Relaxed structures from a DFT study of a recoiling O atom in Al2O3; corundum structure, bonded to 4 Al, 190-atom cell at 0 K, 48° from pointing at a bonded neighbour, on a line that passes 0.1 Å from the O atom 2.5 Å ahead

They can include metastable forms, forms that only their symmetry keeps from distorting, and reference structures, such as a clean host or a free molecule. Many lattices were held, and may come from another functional. Learned potentials proposed many of the starting structures, and made any amorphous part.

A supercell after a recoil (76 Al and 114 O atoms), relaxed in r2SCAN:
190
Lattice="11.8813 -1.3719 -4.3244 -7.1288 -9.6036 -4.3244 -4.7525 10.9755 -4.3244" pbc="T T T"
Al -0.052 -0.022 -11.057
Al -0.064 -2.767 -10.57
Al 2.319 1.369 -10.571
Al -2.46 1.287 -10.502
O -1.717 2.835 -9.767
O 3.037 -5.415 -9.724
O 0.857 -4.139 -9.73
O -1.708 -2.881 -9.728
O 3.044 -2.88 -9.726
O -4.088 -1.31 -9.723
O 0.671 -1.286 -9.734
O -6.29 -0.044 -9.723
O -1.516 -0.045 -9.713
O 3.231 -0.019 -9.733
O 0.664 1.242 -9.739
O 3.046 2.84 -9.733
O 0.865 4.105 -9.731
O 3.054 5.365 -9.727
O -4.109 1.165 -9.637
Al -0.067 -5.511 -8.895
Al 4.689 -5.506 -8.906
Al -7.198 -1.407 -8.884
Al -2.446 -1.416 -8.871
Al 2.317 -1.388 -8.893
Al -4.809 2.718 -8.878
Al -0.064 2.722 -8.899
Al 4.685 2.721 -8.895
Al 2.328 6.838 -8.879
Al 4.722 -8.252 -8.422
Al -2.44 -4.148 -8.408
Al 2.314 -4.128 -8.413
Al -9.565 -0.026 -8.406
Al -4.828 -0.041 -8.381
Al -0.063 -0.031 -8.408
Al 4.697 -0.023 -8.406
Al -2.45 4.094 -8.394
Al 2.32 4.088 -8.427
Al 4.695 8.206 -8.402
O 2.029 -7.988 -8.03
O 3.773 -9.632 -7.574
O 6.351 -8.357 -7.573
O -0.814 -6.76 -7.586
O 4.077 -6.718 -7.562
O -3.359 -5.518 -7.568
O -5.541 -4.25 -7.568
O -0.792 -4.249 -7.568
O 3.987 -4.241 -7.571
O -7.922 -2.665 -7.563
O -3.166 -2.672 -7.56
O 1.588 -2.653 -7.569
O 6.345 -2.665 -7.558
O -10.485 -1.397 -7.567
O -5.738 -1.41 -7.553
O -0.978 -1.402 -7.564
O 3.773 -1.391 -7.568
O -7.922 -0.139 -7.559
O 1.582 -0.133 -7.573
O 6.343 -0.136 -7.554
O -10.29 1.46 -7.57
O -0.799 1.456 -7.58
O 3.955 1.455 -7.569
O -8.102 2.719 -7.569
O -3.354 2.711 -7.564
O 1.391 2.719 -7.578
O 6.135 2.716 -7.579
O -5.544 3.975 -7.56
O -0.796 3.979 -7.579
O 3.958 3.983 -7.569
O -3.157 5.578 -7.556
O 1.589 5.568 -7.57
O 6.338 5.571 -7.566
O -0.974 6.834 -7.568
O 3.776 6.834 -7.565
O 1.585 8.089 -7.565
O 6.342 8.099 -7.566
O 3.976 9.69 -7.56
O 1.399 -5.479 -7.548
O -3.17 -0.154 -7.549
O -5.553 1.451 -7.545
O 1.059 -8.551 -7.11
Al 7.047 -6.814 -6.775
Al -2.445 -6.888 -6.725
Al 2.402 -6.78 -6.698
Al -9.571 -2.772 -6.73
Al -4.808 -2.774 -6.702
Al -0.062 -2.771 -6.726
Al 4.698 -2.754 -6.728
Al -7.196 1.346 -6.719
Al -2.44 1.335 -6.723
Al 2.308 1.348 -6.735
Al 7.065 1.359 -6.74
Al -4.811 5.459 -6.726
Al -0.06 5.459 -6.731
Al 4.691 5.46 -6.726
Al 2.303 9.562 -6.717
Al 2.309 -1.401 -6.253
Al -0.064 2.717 -6.254
Al 4.679 2.72 -6.256
Al 9.435 2.714 -6.258
Al -2.446 -9.645 -6.245
Al -4.804 -5.514 -6.249
Al -0.06 -5.508 -6.24
Al 4.739 -5.485 -6.249
Al -7.191 -1.396 -6.242
Al -2.443 -1.406 -6.234
Al 7.074 -1.389 -6.234
Al -4.819 2.708 -6.237
Al -7.182 6.834 -6.245
Al -2.437 6.832 -6.242
Al 2.314 6.824 -6.241
O 10.44 1.336 -5.499
O 7.742 2.63 -5.459
O -4.083 -9.746 -5.402
O -6.439 -8.152 -5.413
O -1.694 -8.156 -5.414
O -3.887 -6.891 -5.408
O 0.87 -6.828 -5.352
O -6.435 -5.608 -5.404
O -1.707 -5.625 -5.405
O 3.081 -5.599 -5.404
O -4.08 -4.044 -5.401
O 0.672 -4.023 -5.403
O 5.441 -4.024 -5.408
O -6.275 -2.778 -5.401
O -1.516 -2.774 -5.403
O 3.235 -2.772 -5.412
O 7.994 -2.76 -5.397
O -4.084 -1.524 -5.394
O 0.668 -1.506 -5.408
O 5.415 -1.511 -5.407
O 10.192 -1.515 -5.42
O -6.462 0.078 -5.393
O -1.709 0.079 -5.406
O 3.028 0.08 -5.412
O 7.804 0.099 -5.369
O -3.897 1.338 -5.398
O 0.852 1.345 -5.414
O 5.575 1.327 -5.41
O -6.464 2.607 -5.397
O -1.709 2.605 -5.412
O 3.037 2.608 -5.411
O -4.083 4.194 -5.405
O 0.669 4.197 -5.415
O 5.411 4.2 -5.41
O -6.269 5.462 -5.406
O -1.518 5.461 -5.413
O 3.233 5.458 -5.405
O -4.085 6.723 -5.403
O 0.665 6.719 -5.404
O -6.456 8.316 -5.402
O -1.713 8.308 -5.4
O -3.894 9.576 -5.407
Al -4.802 -8.262 -4.565
Al -2.434 -4.144 -4.561
Al 2.317 -4.131 -4.558
Al -4.81 -0.053 -4.557
Al 4.647 -0.056 -4.56
Al -0.062 -0.029 -4.57
Al 9.513 -0.031 -4.628
Al -2.432 4.091 -4.571
Al 2.313 4.09 -4.568
Al -4.811 8.204 -4.563
Al -2.432 -6.887 -4.085
Al -0.061 -2.772 -4.087
Al 4.692 -2.774 -4.082
Al -2.436 1.342 -4.089
Al 2.309 1.346 -4.092
Al 6.938 1.323 -4.11
Al -4.817 5.461 -4.086
Al -0.057 5.464 -4.089
Al -4.849 -2.847 -4.02
O 6.069 -0.081 -3.252
O -0.78 1.229 -3.261
O 1.589 2.828 -3.252
O -0.974 4.098 -3.263
O -3.165 5.353 -3.25
O -3.155 -5.402 -3.245
O -0.972 -4.144 -3.242
O -3.157 -2.883 -3.236
O 1.583 -2.883 -3.242
O -0.787 -1.294 -3.247
O 3.93 -1.309 -3.249
O -3.351 -0.021 -3.23
O 1.399 -0.03 -3.247
O 3.946 1.233 -3.243
O -3.164 2.824 -3.245
Al -2.432 -1.403 -2.404
Al 2.306 -1.406 -2.4
Al -0.048 2.721 -2.433
Al -0.044 -0.025 -1.935

A supercell after a recoil (76 Al and 114 O atoms), relaxed in r2SCAN:
190
Lattice="11.8813 -1.3719 -4.3244 -7.1288 -9.6036 -4.3244 -4.7525 10.9755 -4.3244" pbc="T T T"
Al -0.094 -0.009 -11.064
Al 2.446 3.88 -10.909
Al -0.073 -2.766 -10.57
Al 2.307 1.254 -10.568
Al -2.516 1.307 -10.496
O -1.696 2.856 -9.778
O 0.888 4.096 -9.773
O 3.009 5.327 -9.797
O 2.968 -5.453 -9.734
O 0.836 -4.126 -9.719
O -1.725 -2.876 -9.736
O 3.04 -2.924 -9.703
O -4.103 -1.392 -9.731
O 0.661 -1.291 -9.728
O -6.309 -0.081 -9.719
O 3.226 -0.072 -9.725
O -1.523 -0.036 -9.73
O 0.656 1.233 -9.741
O 3.05 2.738 -9.681
O -4.089 0.957 -9.552
Al -4.655 2.675 -9.235
Al 4.575 -5.526 -9.011
Al -0.118 -5.499 -8.904
Al -7.22 -1.425 -8.883
Al -2.465 -1.407 -8.898
Al 2.302 -1.424 -8.879
Al -0.087 2.709 -8.9
Al 4.711 2.688 -8.876
Al 2.314 6.826 -8.9
Al 4.773 -8.269 -8.468
O 1.966 -7.811 -8.471
Al -2.45 -4.141 -8.42
Al 2.281 -4.144 -8.402
Al -9.578 -0.047 -8.4
Al -0.066 -0.036 -8.414
Al 4.676 -0.035 -8.402
Al -2.476 4.14 -8.405
Al 4.672 8.234 -8.403
Al -4.857 -0.064 -8.316
Al 2.297 4.078 -8.346
O 3.755 -9.583 -7.585
O 6.381 -8.377 -7.558
O -0.804 -6.738 -7.583
O 4.201 -6.694 -7.586
O -3.357 -5.506 -7.554
O -5.539 -4.264 -7.571
O 4.029 -4.298 -7.584
O -0.81 -4.225 -7.564
O -3.17 -2.681 -7.559
O 1.59 -2.664 -7.557
O 6.359 -2.68 -7.574
O -10.5 -1.402 -7.557
O -0.979 -1.403 -7.573
O 3.774 -1.419 -7.562
O 1.582 -0.144 -7.572
O 6.332 -0.143 -7.561
O -10.303 1.441 -7.558
O 3.941 1.435 -7.563
O -0.805 1.454 -7.585
O -8.103 2.693 -7.567
O -3.361 2.701 -7.641
O 1.376 2.707 -7.581
O 6.094 2.709 -7.606
O -0.798 3.984 -7.594
O 3.935 3.982 -7.573
O 1.566 5.562 -7.581
O 6.32 5.576 -7.568
O -0.972 6.838 -7.576
O 3.76 6.816 -7.602
O 1.573 8.064 -7.587
O 6.319 8.109 -7.572
O 3.956 9.733 -7.559
O 1.375 -5.475 -7.54
O -7.923 -2.689 -7.532
O -5.762 -1.444 -7.535
O -7.937 -0.166 -7.544
O -3.161 -0.177 -7.537
O -5.572 1.406 -7.519
O -5.587 4.005 -7.508
O -3.159 5.614 -7.512
Al 2.176 -7.005 -6.838
Al -4.811 -2.799 -6.785
O 0.949 -8.402 -6.657
Al -2.424 -6.897 -6.741
Al -9.613 -2.826 -6.748
Al -0.065 -2.754 -6.723
Al 4.707 -2.787 -6.736
Al -7.182 1.323 -6.717
Al 2.305 1.334 -6.728
Al -2.458 1.357 -6.74
Al 7.02 1.373 -6.705
Al -4.824 5.452 -6.714
Al -0.091 5.457 -6.722
Al 4.68 5.458 -6.733
Al 2.302 9.522 -6.683
Al -2.427 -9.666 -6.255
Al -2.413 -1.375 -6.266
Al -4.841 2.73 -6.345
Al 2.292 6.795 -6.254
Al -4.775 -5.523 -6.246
Al -0.074 -5.456 -6.228
Al -7.216 -1.412 -6.232
Al 2.324 -1.405 -6.238
Al 7.078 -1.378 -6.232
Al -0.082 2.715 -6.249
Al 4.685 2.703 -6.238
Al -7.181 6.841 -6.245
Al -2.462 6.82 -6.221
Al 4.543 -5.549 -6.145
Al 9.363 2.536 -5.937
O 7.592 2.741 -5.583
O 5.454 -4.106 -5.487
O -4.08 -1.431 -5.455
O -4.061 -9.772 -5.396
O -6.355 -8.175 -5.414
O -1.669 -8.17 -5.427
O -3.86 -6.9 -5.406
O -6.366 -5.563 -5.365
O -1.729 -5.613 -5.405
O 2.99 -5.6 -5.372
O -4.1 -4.004 -5.354
O 0.648 -3.974 -5.394
O -1.543 -2.755 -5.397
O 3.245 -2.796 -5.415
O 7.985 -2.763 -5.405
O 0.666 -1.493 -5.412
O 5.423 -1.546 -5.414
O 10.189 -1.501 -5.418
O -6.473 0.05 -5.379
O -1.705 0.092 -5.414
O 3.049 0.067 -5.403
O 7.803 0.088 -5.386
O 0.862 1.345 -5.421
O 5.581 1.323 -5.417
O -3.892 1.382 -5.419
O -6.477 2.576 -5.397
O -1.722 2.622 -5.407
O 3.04 2.598 -5.412
O -4.094 4.185 -5.407
O 0.678 4.189 -5.431
O 5.367 4.219 -5.408
O 3.212 5.445 -5.415
O -6.308 5.473 -5.394
O -1.519 5.459 -5.408
O -4.123 6.74 -5.414
O 0.652 6.706 -5.4
O -6.478 8.325 -5.413
O -1.73 8.291 -5.39
O -3.898 9.575 -5.4
O -6.246 -2.806 -5.335
O 0.807 -6.647 -5.22
Al -4.754 -8.286 -4.573
Al -2.424 -4.152 -4.557
Al -0.06 -0.023 -4.578
Al 4.718 -0.03 -4.564
Al 9.533 0.031 -4.639
Al -4.816 0.065 -4.575
Al 2.314 4.074 -4.578
Al -4.832 8.206 -4.561
Al 2.285 -4.121 -4.534
Al -2.451 4.107 -4.48
Al -4.682 -2.566 -4.229
Al -2.381 -6.922 -4.092
Al -0.07 -2.756 -4.081
Al 4.677 -2.764 -4.078
Al 2.338 1.319 -4.095
Al -2.428 1.367 -4.094
Al -0.07 5.447 -4.099
Al -4.827 5.455 -4.088
Al 7.192 1.339 -3.949
O -3.354 -0.018 -3.251
O -0.753 1.208 -3.299
O 1.625 2.82 -3.261
O -0.934 4.092 -3.284
O -3.191 5.379 -3.302
O -3.2 -5.414 -3.244
O -1.007 -4.135 -3.243
O -3.199 -2.867 -3.244
O 1.578 -2.866 -3.242
O -0.792 -1.291 -3.243
O 3.943 -1.308 -3.247
O 6.119 -0.095 -3.248
O 1.411 -0.038 -3.249
O 3.967 1.225 -3.239
O -3.156 2.811 -3.177
Al -0.021 2.712 -2.533
Al -2.424 -1.376 -2.392
Al 2.314 -1.408 -2.395
Al -0.027 -0.015 -1.928
O -1.258 2.604 -1.266
